Relaxed structures from a DFT study of the reaction C (adatom) + Ge (top layer) → C (top layer) + Ge (adatom) (incorporation of an adatom) on clean Ge(001)-2×1

They can include metastable forms and reference structures, such as a clean host or a free molecule. Learned potentials proposed many of the starting structures, and made any amorphous part.

A slab (CGe112H32), relaxed in r2SCAN+rVV10 with the first 64 atoms held:
145
Lattice="16.001 0 0 0 16.001 0 0 0 22.5" pbc="T T F"
H 2 0.829 6
H 6 0.829 6
H 10.001 0.829 6
H 14.001 0.829 6
H 2 3.171 6
H 6 3.171 6
H 10.001 3.171 6
H 14.001 3.171 6
H 2 4.829 6
H 6 4.829 6
H 10.001 4.829 6
H 14.001 4.829 6
H 2 7.171 6
H 6 7.171 6
H 10.001 7.171 6
H 14.001 7.171 6
H 2 8.83 6
H 6 8.83 6
H 10.001 8.83 6
H 14.001 8.83 6
H 2 11.172 6
H 6 11.172 6
H 10.001 11.172 6
H 14.001 11.172 6
H 2 12.83 6
H 6 12.83 6
H 10.001 12.83 6
H 14.001 12.83 6
H 2 15.172 6
H 6 15.172 6
H 10.001 15.172 6
H 14.001 15.172 6
Ge 2 2 7
Ge 6 2 7
Ge 10.001 2 7
Ge 14.001 2 7
Ge 2 6 7
Ge 6 6 7
Ge 10.001 6 7
Ge 14.001 6 7
Ge 2 10.001 7
Ge 6 10.001 7
Ge 10.001 10.001 7
Ge 14.001 10.001 7
Ge 2 14.001 7
Ge 6 14.001 7
Ge 10.001 14.001 7
Ge 14.001 14.001 7
Ge 0 2 8.414
Ge 4 2 8.414
Ge 8.001 2 8.414
Ge 12.001 2 8.414
Ge 0 6 8.414
Ge 4 6 8.414
Ge 8.001 6 8.414
Ge 12.001 6 8.414
Ge 0 10.001 8.414
Ge 4 10.001 8.414
Ge 8.001 10.001 8.414
Ge 12.001 10.001 8.414
Ge 0 14.001 8.414
Ge 4 14.001 8.414
Ge 8.001 14.001 8.414
Ge 12.001 14.001 8.414
Ge 4.066 -0.001 9.83
Ge 7.989 -0.001 9.828
Ge 12.051 0 9.834
Ge 15.981 0.001 9.829
Ge 4.025 4.006 9.838
Ge 7.934 3.997 9.822
Ge 12.015 3.995 9.822
Ge 15.932 4.005 9.834
Ge 4.054 8 9.812
Ge 7.986 8.002 9.815
Ge 12.077 7.999 9.795
Ge 15.998 7.999 9.824
Ge 4.023 11.995 9.834
Ge 7.932 12.003 9.821
Ge 12.015 12.005 9.823
Ge 15.939 12 9.826
Ge 2.03 0.002 11.145
Ge 1.969 4.001 11.148
Ge 9.969 3.967 11.13
Ge 10.054 7.99 11.091
Ge 1.971 12.001 11.147
Ge 9.964 12.026 11.132
Ge 2.036 8 11.15
Ge 10.021 15.995 11.169
Ge 6.039 -0.001 11.343
Ge 14.02 0.007 11.339
Ge 13.955 4.01 11.35
Ge 6.012 7.997 11.304
Ge 14.03 8.001 11.31
Ge 13.967 12.006 11.333
Ge 5.989 4.025 11.359
Ge 5.985 11.98 11.354
Ge 9.979 5.989 12.445
Ge 10.029 9.999 12.433
Ge 1.995 2 12.537
Ge 1.999 5.999 12.541
Ge 2.003 10.002 12.54
Ge 1.998 14.003 12.533
Ge 9.981 1.994 12.555
Ge 9.985 13.994 12.563
Ge 6.002 2.009 12.8
Ge 13.986 2.007 12.812
Ge 6.038 6.048 12.819
Ge 13.991 6.035 12.809
Ge 6.016 9.955 12.806
Ge 14.012 9.986 12.773
Ge 6.003 13.988 12.804
Ge 13.995 14.005 12.802
Ge 8.202 9.786 14.021
Ge 11.884 9.934 14.048
Ge 3.91 1.878 14.128
Ge 0.084 2.132 14.135
Ge 0.085 5.877 14.142
Ge 3.924 6.143 14.132
Ge 11.826 6.056 14.076
Ge 8.201 6.193 14.081
Ge 3.92 9.865 14.138
Ge 0.088 10.127 14.132
Ge 0.088 13.872 14.131
Ge 3.91 14.131 14.128
Ge 11.905 14.144 14.148
Ge 11.889 1.864 14.153
Ge 8.077 2.179 14.16
Ge 8.077 13.793 14.174
C 8.764 7.985 14.783
Ge 0.988 0.002 14.918
Ge 3.021 4.013 14.913
Ge 10.928 3.972 14.945
Ge 0.991 8.003 14.929
Ge 3.018 11.998 14.916
Ge 10.996 12.012 14.91
Ge 8.967 15.987 14.961
Ge 10.858 8.019 15.31
Ge 3.379 0.005 15.739
Ge 0.631 4.002 15.747
Ge 8.562 4.185 15.691
Ge 8.644 11.787 15.737
Ge 0.626 12.001 15.742
Ge 3.375 8.001 15.754
Ge 11.362 15.999 15.762
Ge 8.823 8.616 16.649

A slab (CGe112H32), relaxed in r2SCAN+rVV10 with the first 64 atoms held:
145
Lattice="16.001 0 0 0 16.001 0 0 0 22.5" pbc="T T F"
H 2 0.829 6
H 6 0.829 6
H 10.001 0.829 6
H 14.001 0.829 6
H 2 3.171 6
H 6 3.171 6
H 10.001 3.171 6
H 14.001 3.171 6
H 2 4.829 6
H 6 4.829 6
H 10.001 4.829 6
H 14.001 4.829 6
H 2 7.171 6
H 6 7.171 6
H 10.001 7.171 6
H 14.001 7.171 6
H 2 8.83 6
H 6 8.83 6
H 10.001 8.83 6
H 14.001 8.83 6
H 2 11.172 6
H 6 11.172 6
H 10.001 11.172 6
H 14.001 11.172 6
H 2 12.83 6
H 6 12.83 6
H 10.001 12.83 6
H 14.001 12.83 6
H 2 15.172 6
H 6 15.172 6
H 10.001 15.172 6
H 14.001 15.172 6
Ge 2 2 7
Ge 6 2 7
Ge 10.001 2 7
Ge 14.001 2 7
Ge 2 6 7
Ge 6 6 7
Ge 10.001 6 7
Ge 14.001 6 7
Ge 2 10.001 7
Ge 6 10.001 7
Ge 10.001 10.001 7
Ge 14.001 10.001 7
Ge 2 14.001 7
Ge 6 14.001 7
Ge 10.001 14.001 7
Ge 14.001 14.001 7
Ge 0 2 8.414
Ge 4 2 8.414
Ge 8.001 2 8.414
Ge 12.001 2 8.414
Ge 0 6 8.414
Ge 4 6 8.414
Ge 8.001 6 8.414
Ge 12.001 6 8.414
Ge 0 10.001 8.414
Ge 4 10.001 8.414
Ge 8.001 10.001 8.414
Ge 12.001 10.001 8.414
Ge 0 14.001 8.414
Ge 4 14.001 8.414
Ge 8.001 14.001 8.414
Ge 12.001 14.001 8.414
Ge 4.066 0.001 9.83
Ge 7.989 0.002 9.828
Ge 12.051 0 9.833
Ge 15.982 -0.001 9.829
Ge 4.023 4.005 9.834
Ge 7.932 3.998 9.821
Ge 12.015 3.996 9.823
Ge 15.94 4.001 9.825
Ge 4.054 8.001 9.812
Ge 7.986 8 9.815
Ge 12.076 8.001 9.795
Ge 15.997 8.002 9.823
Ge 4.025 11.995 9.838
Ge 7.935 12.004 9.822
Ge 12.015 12.005 9.821
Ge 15.932 11.997 9.834
Ge 2.03 -0.001 11.146
Ge 1.971 4 11.147
Ge 9.963 3.973 11.132
Ge 10.053 8.011 11.092
Ge 1.969 11.999 11.148
Ge 9.97 12.031 11.13
Ge 10.021 0.006 11.17
Ge 2.035 8.002 11.15
Ge 6.039 0.002 11.344
Ge 13.968 3.996 11.332
Ge 6.012 8.005 11.304
Ge 14.03 8.001 11.309
Ge 13.954 11.992 11.35
Ge 14.02 15.994 11.338
Ge 5.985 4.023 11.354
Ge 5.99 11.977 11.36
Ge 10.028 6.001 12.431
Ge 9.979 10.011 12.448
Ge 1.999 1.999 12.535
Ge 2.002 5.999 12.537
Ge 1.999 10.002 12.542
Ge 1.996 14.001 12.535
Ge 9.986 2.006 12.566
Ge 9.982 14.005 12.551
Ge 6.004 2.015 12.804
Ge 13.996 1.997 12.799
Ge 6.015 6.047 12.808
Ge 14.011 6.015 12.773
Ge 6.038 9.954 12.818
Ge 13.989 9.966 12.808
Ge 6.003 13.993 12.802
Ge 13.986 13.995 12.812
Ge 11.882 6.07 14.045
Ge 8.203 6.214 14.02
Ge 3.911 1.874 14.13
Ge 11.909 1.859 14.15
Ge 0.086 2.125 14.13
Ge 0.087 5.872 14.131
Ge 3.917 6.139 14.138
Ge 8.201 9.807 14.082
Ge 3.924 9.861 14.133
Ge 11.826 9.946 14.08
Ge 0.083 10.121 14.142
Ge 0.085 13.866 14.134
Ge 3.909 14.125 14.128
Ge 11.889 14.138 14.149
Ge 8.076 2.21 14.175
Ge 8.081 13.824 14.158
C 8.764 8.014 14.783
Ge 3.018 4.006 14.916
Ge 10.998 3.991 14.908
Ge 0.99 7.996 14.929
Ge 3.018 11.991 14.914
Ge 10.929 12.031 14.945
Ge 0.986 15.996 14.917
Ge 8.969 0.017 14.96
Ge 10.855 7.982 15.312
Ge 3.376 -0.002 15.74
Ge 0.624 3.998 15.742
Ge 8.647 4.214 15.74
Ge 8.564 11.819 15.694
Ge 0.628 11.997 15.747
Ge 11.364 0.003 15.761
Ge 3.374 8.003 15.754
Ge 8.821 7.384 16.651

A slab (CGe112H32), relaxed in r2SCAN+rVV10 with the first 64 atoms held:
145
Lattice="16.001 0 0 0 16.001 0 0 0 22.5" pbc="T T F"
H 2 0.829 6
H 6 0.829 6
H 10.001 0.829 6
H 14.001 0.829 6
H 2 3.171 6
H 6 3.171 6
H 10.001 3.171 6
H 14.001 3.171 6
H 2 4.829 6
H 6 4.829 6
H 10.001 4.829 6
H 14.001 4.829 6
H 2 7.171 6
H 6 7.171 6
H 10.001 7.171 6
H 14.001 7.171 6
H 2 8.83 6
H 6 8.83 6
H 10.001 8.83 6
H 14.001 8.83 6
H 2 11.172 6
H 6 11.172 6
H 10.001 11.172 6
H 14.001 11.172 6
H 2 12.83 6
H 6 12.83 6
H 10.001 12.83 6
H 14.001 12.83 6
H 2 15.172 6
H 6 15.172 6
H 10.001 15.172 6
H 14.001 15.172 6
Ge 2 2 7
Ge 6 2 7
Ge 10.001 2 7
Ge 14.001 2 7
Ge 2 6 7
Ge 6 6 7
Ge 10.001 6 7
Ge 14.001 6 7
Ge 2 10.001 7
Ge 6 10.001 7
Ge 10.001 10.001 7
Ge 14.001 10.001 7
Ge 2 14.001 7
Ge 6 14.001 7
Ge 10.001 14.001 7
Ge 14.001 14.001 7
Ge 0 2 8.414
Ge 4 2 8.414
Ge 8.001 2 8.414
Ge 12.001 2 8.414
Ge 0 6 8.414
Ge 4 6 8.414
Ge 8.001 6 8.414
Ge 12.001 6 8.414
Ge 0 10.001 8.414
Ge 4 10.001 8.414
Ge 8.001 10.001 8.414
Ge 12.001 10.001 8.414
Ge 0 14.001 8.414
Ge 4 14.001 8.414
Ge 8.001 14.001 8.414
Ge 12.001 14.001 8.414
Ge 7.954 -0.002 9.837
Ge 15.942 0.002 9.824
Ge 4.069 4.006 9.834
Ge 7.977 3.998 9.817
Ge 12.064 4.002 9.826
Ge 15.973 4.008 9.839
Ge 3.99 7.996 9.806
Ge 7.947 8.002 9.815
Ge 12.034 7.995 9.808
Ge 15.936 7.998 9.823
Ge 4.058 12 9.822
Ge 7.971 12.005 9.81
Ge 12.07 12.003 9.818
Ge 15.985 12 9.826
Ge 4.033 15.997 9.84
Ge 12.005 15.998 9.838
Ge 1.975 0 11.144
Ge 2.03 4.002 11.146
Ge 10.019 3.972 11.124
Ge 1.961 7.999 11.149
Ge 9.991 7.984 11.115
Ge 2.031 12.003 11.145
Ge 10.016 12.047 11.101
Ge 9.97 15.988 11.194
Ge 13.974 0.009 11.33
Ge 5.951 7.986 11.276
Ge 13.975 7.998 11.333
Ge 6.027 12.008 11.325
Ge 14.031 12.001 11.336
Ge 6.046 4.01 11.353
Ge 14.009 4.026 11.367
Ge 6.002 15.989 11.363
Ge 10.162 10.038 12.406
Ge 2.006 2.001 12.533
Ge 1.993 6 12.542
Ge 10.021 5.973 12.485
Ge 2.004 10.003 12.533
Ge 2.01 14.002 12.537
Ge 10.01 2.007 12.554
Ge 10.005 13.972 12.575
Ge 5.952 9.969 12.73
Ge 6.024 2.006 12.814
Ge 13.995 2.008 12.803
Ge 6.009 6.045 12.798
Ge 13.997 9.991 12.788
Ge 6.042 13.971 12.833
Ge 14.004 14.009 12.785
Ge 13.949 6.037 12.854
Ge 8.159 9.688 13.828
Ge 0.092 1.877 14.126
Ge 3.92 2.13 14.126
Ge 3.915 5.877 14.134
Ge 0.075 6.141 14.145
Ge 8.149 6.296 14.092
Ge 0.087 9.875 14.125
Ge 3.911 10.122 14.139
Ge 11.904 10.078 14.108
Ge 11.936 13.849 14.139
Ge 3.927 13.866 14.13
Ge 0.09 14.136 14.124
Ge 8.12 1.931 14.156
Ge 11.915 2.157 14.154
Ge 11.789 5.962 14.165
Ge 8.142 13.934 14.202
C 8.751 8.056 14.761
Ge 0.986 4.009 14.917
Ge 3.003 7.997 14.925
Ge 0.985 12.005 14.912
Ge 3.025 15.998 14.912
Ge 11.033 15.994 14.894
Ge 9.024 4.126 15.005
Ge 9.09 11.695 15.072
Ge 10.949 8.082 15.282
Ge 0.633 0.004 15.737
Ge 3.381 3.999 15.741
Ge 3.38 12.003 15.745
Ge 8.663 15.958 15.732
Ge 11.409 4.052 15.767
Ge 0.62 8.013 15.753
Ge 11.524 11.937 15.756
Ge 8.987 8.982 16.512

A slab (CGe112H32), relaxed in r2SCAN+rVV10 with the first 64 atoms held:
145
Lattice="16.001 0 0 0 16.001 0 0 0 22.5" pbc="T T F"
H 2 0.829 6
H 6 0.829 6
H 10.001 0.829 6
H 14.001 0.829 6
H 2 3.171 6
H 6 3.171 6
H 10.001 3.171 6
H 14.001 3.171 6
H 2 4.829 6
H 6 4.829 6
H 10.001 4.829 6
H 14.001 4.829 6
H 2 7.171 6
H 6 7.171 6
H 10.001 7.171 6
H 14.001 7.171 6
H 2 8.83 6
H 6 8.83 6
H 10.001 8.83 6
H 14.001 8.83 6
H 2 11.172 6
H 6 11.172 6
H 10.001 11.172 6
H 14.001 11.172 6
H 2 12.83 6
H 6 12.83 6
H 10.001 12.83 6
H 14.001 12.83 6
H 2 15.172 6
H 6 15.172 6
H 10.001 15.172 6
H 14.001 15.172 6
Ge 2 2 7
Ge 6 2 7
Ge 10.001 2 7
Ge 14.001 2 7
Ge 2 6 7
Ge 6 6 7
Ge 10.001 6 7
Ge 14.001 6 7
Ge 2 10.001 7
Ge 6 10.001 7
Ge 10.001 10.001 7
Ge 14.001 10.001 7
Ge 2 14.001 7
Ge 6 14.001 7
Ge 10.001 14.001 7
Ge 14.001 14.001 7
Ge 0 2 8.414
Ge 4 2 8.414
Ge 8.001 2 8.414
Ge 12.001 2 8.414
Ge 0 6 8.414
Ge 4 6 8.414
Ge 8.001 6 8.414
Ge 12.001 6 8.414
Ge 0 10.001 8.414
Ge 4 10.001 8.414
Ge 8.001 10.001 8.414
Ge 12.001 10.001 8.414
Ge 0 14.001 8.414
Ge 4 14.001 8.414
Ge 8.001 14.001 8.414
Ge 12.001 14.001 8.414
Ge 4.033 0.003 9.84
Ge 7.954 0.002 9.838
Ge 12.006 0.002 9.839
Ge 15.942 -0.001 9.824
Ge 4.058 4 9.821
Ge 7.971 3.996 9.809
Ge 12.071 3.998 9.817
Ge 15.985 4.001 9.826
Ge 3.989 8.005 9.806
Ge 7.947 7.999 9.814
Ge 12.035 8.005 9.808
Ge 15.936 8.004 9.822
Ge 4.068 11.995 9.834
Ge 7.977 12.003 9.818
Ge 12.064 11.998 9.827
Ge 15.974 11.993 9.84
Ge 1.975 -0.001 11.145
Ge 2.032 3.999 11.145
Ge 10.015 3.951 11.099
Ge 1.961 8.001 11.149
Ge 9.992 8.017 11.114
Ge 2.03 11.999 11.147
Ge 10.02 12.03 11.124
Ge 9.969 0.012 11.194
Ge 6.027 3.993 11.324
Ge 14.032 3.998 11.336
Ge 5.95 8.015 11.275
Ge 13.976 8.003 11.332
Ge 13.974 15.992 11.33
Ge 6.002 0.012 11.363
Ge 6.045 11.992 11.353
Ge 14.01 11.974 11.367
Ge 10.166 5.961 12.401
Ge 2.011 1.999 12.535
Ge 2.006 5.998 12.536
Ge 1.993 10.001 12.541
Ge 10.019 10.027 12.485
Ge 2.006 14 12.537
Ge 10.006 2.028 12.574
Ge 10.011 13.993 12.557
Ge 5.952 6.032 12.727
Ge 6.042 2.03 12.835
Ge 14.005 1.991 12.787
Ge 14 6.009 12.786
Ge 6.007 9.956 12.799
Ge 6.023 13.995 12.813
Ge 13.996 13.992 12.802
Ge 13.95 9.962 12.856
Ge 8.16 6.311 13.82
Ge 0.093 1.863 14.123
Ge 3.926 2.138 14.129
Ge 11.936 2.154 14.139
Ge 3.914 5.883 14.141
Ge 11.908 5.921 14.104
Ge 0.088 6.125 14.127
Ge 8.147 9.705 14.091
Ge 0.077 9.858 14.147
Ge 3.914 10.127 14.135
Ge 3.922 13.874 14.129
Ge 0.091 14.123 14.128
Ge 8.144 2.066 14.203
Ge 11.788 10.043 14.165
Ge 11.917 13.846 14.155
Ge 8.118 14.07 14.157
C 8.752 7.942 14.755
Ge 3.025 0.005 14.914
Ge 11.033 0.009 14.895
Ge 0.988 3.994 14.911
Ge 3.004 8.008 14.926
Ge 0.986 11.991 14.919
Ge 9.023 11.874 15.006
Ge 9.087 4.309 15.075
Ge 10.942 7.917 15.27
Ge 8.663 0.043 15.733
Ge 3.382 4 15.746
Ge 3.381 12.005 15.743
Ge 0.634 15.997 15.739
Ge 11.524 4.068 15.757
Ge 0.621 7.985 15.755
Ge 11.408 11.951 15.767
Ge 8.99 7.005 16.503

A slab (CGe112H32), relaxed in r2SCAN+rVV10 with the first 64 atoms held:
145
Lattice="16.001 0 0 0 16.001 0 0 0 22.5" pbc="T T F"
H 2 0.829 6
H 6 0.829 6
H 10.001 0.829 6
H 14.001 0.829 6
H 2 3.171 6
H 6 3.171 6
H 10.001 3.171 6
H 14.001 3.171 6
H 2 4.829 6
H 6 4.829 6
H 10.001 4.829 6
H 14.001 4.829 6
H 2 7.171 6
H 6 7.171 6
H 10.001 7.171 6
H 14.001 7.171 6
H 2 8.83 6
H 6 8.83 6
H 10.001 8.83 6
H 14.001 8.83 6
H 2 11.172 6
H 6 11.172 6
H 10.001 11.172 6
H 14.001 11.172 6
H 2 12.83 6
H 6 12.83 6
H 10.001 12.83 6
H 14.001 12.83 6
H 2 15.172 6
H 6 15.172 6
H 10.001 15.172 6
H 14.001 15.172 6
Ge 2 2 7
Ge 6 2 7
Ge 10.001 2 7
Ge 14.001 2 7
Ge 2 6 7
Ge 6 6 7
Ge 10.001 6 7
Ge 14.001 6 7
Ge 2 10.001 7
Ge 6 10.001 7
Ge 10.001 10.001 7
Ge 14.001 10.001 7
Ge 2 14.001 7
Ge 6 14.001 7
Ge 10.001 14.001 7
Ge 14.001 14.001 7
Ge 0 2 8.414
Ge 4 2 8.414
Ge 8.001 2 8.414
Ge 12.001 2 8.414
Ge 0 6 8.414
Ge 4 6 8.414
Ge 8.001 6 8.414
Ge 12.001 6 8.414
Ge 0 10.001 8.414
Ge 4 10.001 8.414
Ge 8.001 10.001 8.414
Ge 12.001 10.001 8.414
Ge 0 14.001 8.414
Ge 4 14.001 8.414
Ge 8.001 14.001 8.414
Ge 12.001 14.001 8.414
Ge 4.058 0.003 9.823
Ge 4.026 4.006 9.84
Ge 7.939 4.002 9.83
Ge 12.017 4 9.827
Ge 15.93 4.005 9.834
Ge 0 7.993 9.812
Ge 4.042 7.998 9.804
Ge 7.971 7.995 9.808
Ge 12.064 8.003 9.805
Ge 4.032 11.995 9.834
Ge 7.948 12.003 9.823
Ge 12.025 12.003 9.819
Ge 15.961 12.011 9.809
Ge 7.995 15.997 9.836
Ge 12.046 15.998 9.841
Ge 15.971 15.998 9.838
Ge 2.026 0.001 11.145
Ge 1.968 3.999 11.146
Ge 9.974 3.97 11.149
Ge 2.03 7.998 11.149
Ge 10.023 7.977 11.099
Ge 1.981 12.002 11.144
Ge 9.981 12.032 11.139
Ge 10.025 15.973 11.196
Ge 6.029 0.012 11.327
Ge 5.997 7.985 11.288
Ge 14.041 7.988 11.288
Ge 14.001 12.036 11.295
Ge 5.99 4.027 11.364
Ge 13.956 4.014 11.356
Ge 5.997 11.981 11.35
Ge 14.007 15.991 11.361
Ge 9.954 9.992 12.434
Ge 1.997 1.999 12.537
Ge 1.995 5.997 12.539
Ge 10.005 5.993 12.486
Ge 1.992 10.002 12.534
Ge 1.999 14.001 12.533
Ge 9.995 1.99 12.565
Ge 10.047 13.966 12.603
Ge 14.071 10.008 12.673
Ge 6.005 2.011 12.803
Ge 13.991 2.005 12.812
Ge 13.986 6.041 12.815
Ge 6.029 6.053 12.822
Ge 5.983 9.941 12.782
Ge 5.985 14.006 12.776
Ge 13.975 13.985 12.841
Ge 11.939 10.035 13.847
Ge 3.911 1.881 14.129
Ge 0.086 2.132 14.137
Ge 0.081 5.877 14.137
Ge 3.915 6.149 14.135
Ge 11.862 6.121 14.145
Ge 8.179 6.193 14.117
Ge 8.114 9.708 14.054
Ge 3.901 9.863 14.129
Ge 0.074 10.134 14.124
Ge 0.09 13.869 14.129
Ge 8.063 13.911 14.116
Ge 3.91 14.137 14.129
Ge 11.906 1.862 14.162
Ge 8.081 2.201 14.162
Ge 11.894 14.008 14.24
C 8.807 7.986 14.643
Ge 0.985 0 14.919
Ge 9.008 0.039 14.944
Ge 3.02 4.016 14.915
Ge 10.965 3.997 14.939
Ge 0.969 8.008 14.921
Ge 3.018 12.002 14.911
Ge 10.7 8.105 15.217
Ge 8.725 11.808 15.323
Ge 11.217 11.874 15.399
Ge 3.378 0.008 15.743
Ge 0.627 4.005 15.747
Ge 8.593 4.182 15.706
Ge 0.622 11.999 15.741
Ge 3.356 8.009 15.755
Ge 11.376 15.975 15.761
Ge 12.215 9.733 16.378

A slab (CGe112H32), relaxed in r2SCAN+rVV10 with the first 64 atoms held:
145
Lattice="16.001 0 0 0 16.001 0 0 0 22.5" pbc="T T F"
H 2 0.829 6
H 6 0.829 6
H 10.001 0.829 6
H 14.001 0.829 6
H 2 3.171 6
H 6 3.171 6
H 10.001 3.171 6
H 14.001 3.171 6
H 2 4.829 6
H 6 4.829 6
H 10.001 4.829 6
H 14.001 4.829 6
H 2 7.171 6
H 6 7.171 6
H 10.001 7.171 6
H 14.001 7.171 6
H 2 8.83 6
H 6 8.83 6
H 10.001 8.83 6
H 14.001 8.83 6
H 2 11.172 6
H 6 11.172 6
H 10.001 11.172 6
H 14.001 11.172 6
H 2 12.83 6
H 6 12.83 6
H 10.001 12.83 6
H 14.001 12.83 6
H 2 15.172 6
H 6 15.172 6
H 10.001 15.172 6
H 14.001 15.172 6
Ge 2 2 7
Ge 6 2 7
Ge 10.001 2 7
Ge 14.001 2 7
Ge 2 6 7
Ge 6 6 7
Ge 10.001 6 7
Ge 14.001 6 7
Ge 2 10.001 7
Ge 6 10.001 7
Ge 10.001 10.001 7
Ge 14.001 10.001 7
Ge 2 14.001 7
Ge 6 14.001 7
Ge 10.001 14.001 7
Ge 14.001 14.001 7
Ge 0 2 8.414
Ge 4 2 8.414
Ge 8.001 2 8.414
Ge 12.001 2 8.414
Ge 0 6 8.414
Ge 4 6 8.414
Ge 8.001 6 8.414
Ge 12.001 6 8.414
Ge 0 10.001 8.414
Ge 4 10.001 8.414
Ge 8.001 10.001 8.414
Ge 12.001 10.001 8.414
Ge 0 14.001 8.414
Ge 4 14.001 8.414
Ge 8.001 14.001 8.414
Ge 12.001 14.001 8.414
Ge 4.021 0.002 9.826
Ge 7.942 0.004 9.826
Ge 12.009 0.002 9.828
Ge 15.954 0.009 9.809
Ge 4.072 4.008 9.834
Ge 7.985 3.991 9.822
Ge 12.067 3.993 9.825
Ge 15.97 4 9.846
Ge 3.999 7.999 9.815
Ge 7.957 8.008 9.831
Ge 12.011 8.008 9.829
Ge 15.928 8 9.832
Ge 0.002 11.987 9.815
Ge 4.071 11.991 9.83
Ge 7.966 12.001 9.808
Ge 12.07 12.003 9.809
Ge 1.973 0.001 11.142
Ge 10.031 3.932 11.126
Ge 2.033 3.999 11.146
Ge 1.962 7.995 11.149
Ge 2.038 11.999 11.148
Ge 10.017 12.067 11.087
Ge 9.965 0.054 11.162
Ge 9.983 8.03 11.179
Ge 5.978 0.009 11.332
Ge 13.992 0.029 11.295
Ge 5.963 7.993 11.299
Ge 14.043 11.96 11.302
Ge 6.047 4.014 11.352
Ge 14.004 3.986 11.376
Ge 13.957 7.985 11.351
Ge 6.039 11.981 11.351
Ge 2.003 1.997 12.536
Ge 10.02 5.942 12.455
Ge 2.002 5.997 12.543
Ge 2.009 9.997 12.535
Ge 10.045 10.126 12.505
Ge 1.987 14.002 12.533
Ge 9.913 14.031 12.484
Ge 10.041 2.001 12.609
Ge 14.065 13.992 12.664
Ge 6.025 2.013 12.803
Ge 13.963 1.973 12.847
Ge 6.023 6.047 12.81
Ge 13.965 6 12.844
Ge 6.004 9.942 12.805
Ge 14.002 9.982 12.826
Ge 5.987 13.996 12.778
Ge 11.934 13.956 13.842
Ge 0.085 1.858 14.127
Ge 3.924 2.13 14.124
Ge 11.825 5.814 14.144
Ge 3.923 5.877 14.139
Ge 0.084 6.119 14.142
Ge 8.175 6.26 14.095
Ge 8.142 9.693 14.116
Ge 0.1 9.86 14.14
Ge 3.913 10.119 14.142
Ge 3.905 13.878 14.116
Ge 0.064 14.125 14.124
Ge 8.067 14.087 14.116
Ge 8.102 1.92 14.16
Ge 11.886 1.992 14.244
Ge 11.893 10.107 14.177
C 8.944 7.993 14.638
Ge 3.013 0.005 14.915
Ge 0.989 3.986 14.918
Ge 3.006 7.994 14.932
Ge 10.814 7.969 14.879
Ge 0.978 12.001 14.911
Ge 9.011 4.078 14.994
Ge 8.857 11.903 14.989
Ge 11.101 15.875 15.367
Ge 11.306 12.132 15.507
Ge 3.383 3.995 15.74
Ge 3.375 12.012 15.737
Ge 0.612 15.99 15.742
Ge 11.398 3.959 15.784
Ge 0.62 7.989 15.758
Ge 8.572 15.966 15.759
Ge 12.634 14.171 16.321
